Relaxed structures: P4mm BaTiO3(110) on Pna21 CdP2(100)

4 cells of BaTiO3(110) on 3 of CdP2(100), with [1-10] along [010]; the film is strained by −3.9% and −4.0% in the plane and +2.3% along its normal. The learned potential PET-MAD placed the film on the substrate, for up to three pairs of terminations. DFT then relaxed up to 6 Å on each side of the interface, with the rest of the substrate held and the rest of the film rigid, and the same atoms of each slab alone.

The strained slab of P4mm BaTiO3(110) alone (28 Ba, 84 O and 28 Ti atoms), relaxed in r2SCAN+rVV10:
140
Lattice="0 5.4024 0 -15.5102 0 0 0 0 33.6" pbc="T T F"
O -11.915 2.424 6.95
O -8.04 2.423 6.951
O -4.161 2.423 6.951
O -0.285 2.423 6.95
Ba -13.856 1.1 7.986
Ba -9.979 1.1 7.993
Ba -6.102 1.1 7.989
Ba -2.224 1.1 7.993
O -13.855 3.939 8.128
O -9.978 3.941 8.13
O -6.1 3.94 8.128
O -2.223 3.94 8.13
Ti -11.918 3.611 8.241
Ti -8.04 3.611 8.241
Ti -4.163 3.61 8.241
Ti -0.285 3.611 8.241
O -11.916 2.48 9.649
O -8.038 2.48 9.649
O -4.161 2.48 9.649
O -0.283 2.48 9.649
O -11.916 5.239 9.568
O -8.037 5.239 9.568
O -4.16 5.239 9.568
O -0.281 5.239 9.568
Ti -11.93 1.02 11.038
Ti -8.052 1.02 11.038
Ti -4.175 1.02 11.038
Ti -0.297 1.02 11.038
O -13.851 1.111 11.043
O -9.974 1.111 11.04
O -6.096 1.111 11.042
O -2.219 1.111 11.041
Ba -13.862 3.781 11.06
Ba -9.984 3.781 11.061
Ba -6.107 3.781 11.06
Ba -2.229 3.781 11.06
O -11.91 2.456 12.501
O -8.033 2.456 12.502
O -4.155 2.456 12.501
O -0.278 2.456 12.502
O -11.912 5.144 12.464
O -8.035 5.144 12.464
O -4.157 5.144 12.464
O -0.28 5.144 12.464
Ba -13.877 1.072 13.923
Ba -9.999 1.072 13.923
Ba -6.121 1.072 13.923
Ba -2.244 1.072 13.923
O -13.831 3.773 13.924
Ti -11.97 3.773 13.922
O -9.953 3.773 13.924
Ti -8.092 3.773 13.922
O -6.075 3.773 13.924
Ti -4.215 3.773 13.922
O -2.198 3.773 13.924
Ti -0.337 3.773 13.922
O -11.906 2.423 15.362
O -8.029 2.423 15.362
O -4.151 2.423 15.362
O -0.274 2.423 15.362
O -11.906 5.124 15.363
O -8.028 5.124 15.363
O -4.151 5.124 15.363
O -0.273 5.124 15.363
O -13.831 1.072 16.8
Ti -11.97 1.072 16.799
O -9.953 1.072 16.8
Ti -8.092 1.072 16.799
O -6.075 1.072 16.8
Ti -4.215 1.072 16.799
O -2.198 1.072 16.8
Ti -0.337 1.072 16.799
Ba -13.877 3.773 16.799
Ba -9.999 3.773 16.799
Ba -6.121 3.773 16.799
Ba -2.244 3.773 16.799
O -11.906 2.423 18.239
O -8.028 2.423 18.239
O -4.151 2.423 18.239
O -0.273 2.423 18.239
O -11.906 5.124 18.238
O -8.029 5.124 18.238
O -4.151 5.124 18.238
O -0.274 5.124 18.238
Ba -13.877 1.072 19.676
Ba -9.999 1.072 19.676
Ba -6.121 1.072 19.676
Ba -2.244 1.072 19.676
O -13.831 3.773 19.676
Ti -11.97 3.773 19.675
O -9.953 3.773 19.676
Ti -8.092 3.773 19.675
O -6.075 3.773 19.676
Ti -4.215 3.773 19.675
O -2.198 3.773 19.676
Ti -0.337 3.773 19.675
O -11.906 2.423 21.114
O -8.029 2.423 21.114
O -4.151 2.423 21.114
O -0.274 2.423 21.114
O -11.906 5.124 21.116
O -8.028 5.124 21.116
O -4.151 5.124 21.116
O -0.273 5.124 21.116
Ba -13.861 3.749 22.528
Ba -9.983 3.749 22.528
Ba -6.106 3.749 22.528
Ba -2.228 3.749 22.528
Ti -11.937 0.992 22.566
Ti -8.059 0.992 22.566
Ti -4.182 0.992 22.566
Ti -0.304 0.992 22.566
O -13.844 1.077 22.561
O -9.966 1.077 22.561
O -6.089 1.077 22.561
O -2.211 1.077 22.561
O -11.91 2.443 23.959
O -8.033 2.443 23.959
O -4.155 2.443 23.959
O -0.278 2.443 23.959
O -11.911 5.203 24.023
O -8.033 5.203 24.023
O -4.155 5.203 24.023
O -0.278 5.203 24.023
Ti -11.913 3.58 25.355
Ti -8.035 3.58 25.355
Ti -4.158 3.58 25.355
Ti -0.28 3.58 25.355
O -13.85 3.913 25.477
O -9.972 3.913 25.477
O -6.095 3.913 25.477
O -2.217 3.913 25.477
Ba -13.852 1.072 25.62
Ba -9.974 1.072 25.62
Ba -6.097 1.072 25.62
Ba -2.219 1.072 25.62
O -11.912 2.403 26.659
O -8.034 2.403 26.659
O -4.157 2.403 26.659
O -0.279 2.403 26.659
